Relaxed structures from a DFT study of Si2Cl6 adsorbed on Si-terminated TiSi(210) (axes b < c < a)

They can include metastable forms and reference structures, such as a clean host or a free molecule. Learned potentials proposed many of the starting structures, and made any amorphous part.

A slab (Cl6Si34Ti32), relaxed in rev-vdW-DF2 with the first 36 atoms held:
72
Lattice="10.9641 0 0 -4.5495 8.8918 0 0 0 27.5" pbc="T T F"
Si -0.157 1.901 6
Si 4.657 3.206 6
Si -2.432 6.347 6
Si 2.382 7.652 6
Ti 2.087 3.151 6.142
Ti 6.984 4.295 6.142
Ti -0.188 7.597 6.142
Ti 4.709 8.741 6.142
Ti 1.447 0.019 6.636
Ti 6.344 1.162 6.636
Ti -0.828 4.465 6.636
Ti 4.069 5.608 6.636
Si 3.774 1.107 6.778
Si 8.588 2.413 6.778
Si 1.499 5.553 6.778
Si 6.313 6.859 6.778
Si 8.401 0.67 8.426
Si 2.251 1.975 8.426
Si 6.126 5.116 8.426
Si -0.024 6.421 8.426
Ti -0.319 1.92 8.568
Ti 4.578 3.064 8.568
Ti -2.594 6.366 8.568
Ti 2.303 7.51 8.568
Ti 7.73 3.234 9.062
Ti 1.663 4.377 9.062
Ti 5.455 7.68 9.062
Ti -0.612 8.823 9.062
Si 6.182 1.181 9.204
Si -0.907 4.322 9.204
Si 3.907 5.627 9.204
Si -3.182 8.768 9.204
Si -0.155 0.744 10.852
Si 3.72 3.885 10.852
Si -2.43 5.19 10.852
Si 1.445 8.331 10.852
Ti 8.229 0.697 11.032
Ti 2.174 1.82 11.031
Ti 5.956 5.143 11.039
Ti -0.102 6.27 11.043
Ti 5.321 1.998 11.508
Ti -0.746 3.139 11.508
Ti 3.042 6.448 11.497
Ti -3.023 7.591 11.507
Si 7.626 3.131 11.648
Si 1.522 4.343 11.619
Si 5.343 7.587 11.623
Si -0.76 8.795 11.647
Ti -0.211 0.629 13.347
Ti 3.594 3.92 13.352
Ti -2.482 5.08 13.352
Ti 1.315 8.349 13.362
Si 1.317 2.72 13.5
Si 6.183 3.931 13.508
Si -0.967 7.168 13.529
Si 3.901 8.379 13.514
Ti 0.668 5.271 13.755
Ti 5.588 6.354 13.76
Ti 2.942 0.826 13.856
Ti 7.872 1.92 13.859
Si 5.238 1.841 14.137
Si 2.967 6.284 14.144
Si -0.91 3.198 14.175
Si -3.222 7.605 14.168
Cl 2.658 0.873 16.468
Cl 7.85 2.004 16.523
Cl 3.977 4.027 16.834
Cl 1.481 8.023 16.818
Si 6.217 1.067 17.463
Si 4.075 2.08 17.456
Cl 6.83 1.031 19.427
Cl 3.418 2.037 19.407

A slab (Cl6Si34Ti32), relaxed in rev-vdW-DF2 with the first 36 atoms held:
72
Lattice="10.9641 0 0 -4.5495 8.8918 0 0 0 27.5" pbc="T T F"
Si -0.157 1.901 6
Si 4.657 3.206 6
Si -2.432 6.347 6
Si 2.382 7.652 6
Ti 2.087 3.151 6.142
Ti 6.984 4.295 6.142
Ti -0.188 7.597 6.142
Ti 4.709 8.741 6.142
Ti 1.447 0.019 6.636
Ti 6.344 1.162 6.636
Ti -0.828 4.465 6.636
Ti 4.069 5.608 6.636
Si 3.774 1.107 6.778
Si 8.588 2.413 6.778
Si 1.499 5.553 6.778
Si 6.313 6.859 6.778
Si 8.401 0.67 8.426
Si 2.251 1.975 8.426
Si 6.126 5.116 8.426
Si -0.024 6.421 8.426
Ti -0.319 1.92 8.568
Ti 4.578 3.064 8.568
Ti -2.594 6.366 8.568
Ti 2.303 7.51 8.568
Ti 7.73 3.234 9.062
Ti 1.663 4.377 9.062
Ti 5.455 7.68 9.062
Ti -0.612 8.823 9.062
Si 6.182 1.181 9.204
Si -0.907 4.322 9.204
Si 3.907 5.627 9.204
Si -3.182 8.768 9.204
Si -0.155 0.744 10.852
Si 3.72 3.885 10.852
Si -2.43 5.19 10.852
Si 1.445 8.331 10.852
Ti 8.229 0.697 11.032
Ti 2.174 1.82 11.031
Ti 5.956 5.143 11.039
Ti -0.102 6.27 11.043
Ti 5.321 1.998 11.508
Ti -0.746 3.139 11.508
Ti 3.042 6.448 11.497
Ti -3.023 7.591 11.507
Si 7.626 3.131 11.648
Si 1.522 4.343 11.62
Si 5.343 7.587 11.623
Si -0.76 8.795 11.647
Ti -0.211 0.629 13.347
Ti 3.594 3.92 13.352
Ti -2.482 5.08 13.352
Ti 1.315 8.35 13.362
Si 1.317 2.72 13.501
Si 6.183 3.931 13.508
Si -0.967 7.168 13.529
Si 3.901 8.379 13.515
Ti 0.668 5.271 13.755
Ti 5.588 6.354 13.761
Ti 2.942 0.825 13.855
Ti 7.871 1.921 13.859
Si 5.238 1.841 14.136
Si 2.967 6.285 14.145
Si -0.91 3.198 14.175
Si -3.222 7.605 14.167
Cl 2.659 0.866 16.469
Cl 7.846 2.017 16.526
Cl 3.966 4.024 16.837
Cl 1.494 8.029 16.827
Si 6.219 1.075 17.471
Si 4.072 2.077 17.46
Cl 6.833 1.046 19.435
Cl 3.411 2.03 19.41

A slab (Cl6Si34Ti32), relaxed in rev-vdW-DF2 with the first 36 atoms held:
72
Lattice="10.9641 0 0 -4.5495 8.8918 0 0 0 27.5" pbc="T T F"
Si -0.157 1.901 6
Si 4.657 3.206 6
Si -2.432 6.347 6
Si 2.382 7.652 6
Ti 2.087 3.151 6.142
Ti 6.984 4.295 6.142
Ti -0.188 7.597 6.142
Ti 4.709 8.741 6.142
Ti 1.447 0.019 6.636
Ti 6.344 1.162 6.636
Ti -0.828 4.465 6.636
Ti 4.069 5.608 6.636
Si 3.774 1.107 6.778
Si 8.588 2.413 6.778
Si 1.499 5.553 6.778
Si 6.313 6.859 6.778
Si 8.401 0.67 8.426
Si 2.251 1.975 8.426
Si 6.126 5.116 8.426
Si -0.024 6.421 8.426
Ti -0.319 1.92 8.568
Ti 4.578 3.064 8.568
Ti -2.594 6.366 8.568
Ti 2.303 7.51 8.568
Ti 7.73 3.234 9.062
Ti 1.663 4.377 9.062
Ti 5.455 7.68 9.062
Ti -0.612 8.823 9.062
Si 6.182 1.181 9.204
Si -0.907 4.322 9.204
Si 3.907 5.627 9.204
Si -3.182 8.768 9.204
Si -0.155 0.744 10.852
Si 3.72 3.885 10.852
Si -2.43 5.19 10.852
Si 1.445 8.331 10.852
Ti 8.229 0.696 11.033
Ti 2.175 1.821 11.038
Ti 5.958 5.141 11.039
Ti -0.102 6.268 11.035
Ti 5.32 1.997 11.506
Ti -0.745 3.145 11.507
Ti 3.043 6.45 11.508
Ti -3.022 7.585 11.506
Si 7.622 3.13 11.645
Si 1.518 4.355 11.647
Si 5.346 7.584 11.621
Si -0.753 8.785 11.627
Ti -0.204 0.625 13.34
Ti 3.599 3.91 13.349
Ti -2.496 5.072 13.364
Ti 1.317 8.356 13.352
Si 1.323 2.714 13.499
Si 6.176 3.911 13.52
Si -0.957 7.153 13.525
Si 3.908 8.37 13.507
Ti 2.939 0.817 13.768
Ti 7.875 1.902 13.842
Ti 5.599 6.352 13.758
Ti 0.681 5.253 13.867
Si -0.92 3.166 14.143
Si 5.215 1.833 14.164
Si 2.995 6.285 14.169
Si -3.204 7.633 14.174
Cl 7.871 1.646 16.516
Cl 0.717 5.3 16.544
Cl 7.801 5.053 16.795
Cl 1.071 1.906 17.096
Si 8.643 3.326 17.505
Si 0.027 3.598 17.571
Cl 8.014 3.034 19.439
Cl 0.476 4.069 19.524

A slab (Cl6Si34Ti32), relaxed in rev-vdW-DF2 with the first 36 atoms held:
72
Lattice="10.9641 0 0 -4.5495 8.8918 0 0 0 27.5" pbc="T T F"
Si -0.157 1.901 6
Si 4.657 3.206 6
Si -2.432 6.347 6
Si 2.382 7.652 6
Ti 2.087 3.151 6.142
Ti 6.984 4.295 6.142
Ti -0.188 7.597 6.142
Ti 4.709 8.741 6.142
Ti 1.447 0.019 6.636
Ti 6.344 1.162 6.636
Ti -0.828 4.465 6.636
Ti 4.069 5.608 6.636
Si 3.774 1.107 6.778
Si 8.588 2.413 6.778
Si 1.499 5.553 6.778
Si 6.313 6.859 6.778
Si 8.401 0.67 8.426
Si 2.251 1.975 8.426
Si 6.126 5.116 8.426
Si -0.024 6.421 8.426
Ti -0.319 1.92 8.568
Ti 4.578 3.064 8.568
Ti -2.594 6.366 8.568
Ti 2.303 7.51 8.568
Ti 7.73 3.234 9.062
Ti 1.663 4.377 9.062
Ti 5.455 7.68 9.062
Ti -0.612 8.823 9.062
Si 6.182 1.181 9.204
Si -0.907 4.322 9.204
Si 3.907 5.627 9.204
Si -3.182 8.768 9.204
Si -0.155 0.744 10.852
Si 3.72 3.885 10.852
Si -2.43 5.19 10.852
Si 1.445 8.331 10.852
Ti 8.229 0.696 11.03
Ti 2.172 1.823 11.04
Ti 5.957 5.142 11.04
Ti -0.1 6.266 11.029
Ti 5.321 1.998 11.511
Ti -0.743 3.14 11.503
Ti 3.045 6.45 11.512
Ti -3.023 7.582 11.5
Si 7.621 3.129 11.645
Si 1.517 4.355 11.646
Si 5.347 7.588 11.627
Si -0.755 8.79 11.62
Ti -2.496 5.077 13.335
Ti 1.314 8.363 13.348
Ti -0.201 0.614 13.377
Ti 3.591 3.921 13.355
Si 1.322 2.719 13.51
Si 6.17 3.922 13.517
Si -0.957 7.158 13.485
Si 3.899 8.378 13.509
Ti 2.937 0.813 13.766
Ti 5.593 6.349 13.762
Ti 7.858 1.924 13.855
Ti 0.666 5.269 13.857
Si -0.918 3.175 14.133
Si 5.212 1.839 14.176
Si 2.98 6.294 14.182
Si -3.187 7.591 14.165
Cl 7.729 2.179 16.512
Cl 0.117 5.609 16.467
Cl 10.591 0.372 16.633
Cl 2.091 3 17.201
Si 9.641 2.031 17.387
Si 0.252 3.825 17.563
Cl 9.177 1.603 19.35
Cl 0.186 4.503 19.501

A slab (Cl6Si34Ti32), relaxed in rev-vdW-DF2 with the first 36 atoms held:
72
Lattice="10.9641 0 0 -4.5495 8.8918 0 0 0 27.5" pbc="T T F"
Si -0.157 1.901 6
Si 4.657 3.206 6
Si -2.432 6.347 6
Si 2.382 7.652 6
Ti 2.087 3.151 6.142
Ti 6.984 4.295 6.142
Ti -0.188 7.597 6.142
Ti 4.709 8.741 6.142
Ti 1.447 0.019 6.636
Ti 6.344 1.162 6.636
Ti -0.828 4.465 6.636
Ti 4.069 5.608 6.636
Si 3.774 1.107 6.778
Si 8.588 2.413 6.778
Si 1.499 5.553 6.778
Si 6.313 6.859 6.778
Si 8.401 0.67 8.426
Si 2.251 1.975 8.426
Si 6.126 5.116 8.426
Si -0.024 6.421 8.426
Ti -0.319 1.92 8.568
Ti 4.578 3.064 8.568
Ti -2.594 6.366 8.568
Ti 2.303 7.51 8.568
Ti 7.73 3.234 9.062
Ti 1.663 4.377 9.062
Ti 5.455 7.68 9.062
Ti -0.612 8.823 9.062
Si 6.182 1.181 9.204
Si -0.907 4.322 9.204
Si 3.907 5.627 9.204
Si -3.182 8.768 9.204
Si -0.155 0.744 10.852
Si 3.72 3.885 10.852
Si -2.43 5.19 10.852
Si 1.445 8.331 10.852
Ti 8.232 0.696 11.04
Ti 2.175 1.82 11.029
Ti 5.955 5.142 11.03
Ti -0.102 6.269 11.04
Ti 5.32 2.005 11.513
Ti -0.748 3.136 11.5
Ti 3.046 6.444 11.511
Ti -3.018 7.586 11.502
Si 7.621 3.142 11.627
Si 1.519 4.345 11.62
Si 5.346 7.575 11.645
Si -0.758 8.801 11.647
Ti -0.221 0.631 13.336
Ti 3.589 3.917 13.348
Ti -2.475 5.061 13.376
Ti 1.316 8.367 13.355
Si 1.318 2.712 13.485
Si 6.174 3.932 13.509
Si -0.952 7.165 13.51
Si 3.895 8.368 13.518
Ti 7.868 1.903 13.762
Ti 0.662 5.259 13.766
Ti 2.94 0.823 13.857
Ti 5.584 6.37 13.856
Si -3.192 7.621 14.133
Si 5.255 1.848 14.182
Si -0.912 3.146 14.165
Si 2.937 6.285 14.177
Cl 2.389 1.163 16.467
Cl 5.457 6.626 16.515
Cl 8.314 4.818 16.644
Cl -0.185 7.447 17.203
Si 7.365 6.478 17.396
Si -2.023 8.272 17.564
Cl 6.898 6.055 19.36
Cl 2.463 0.062 19.502
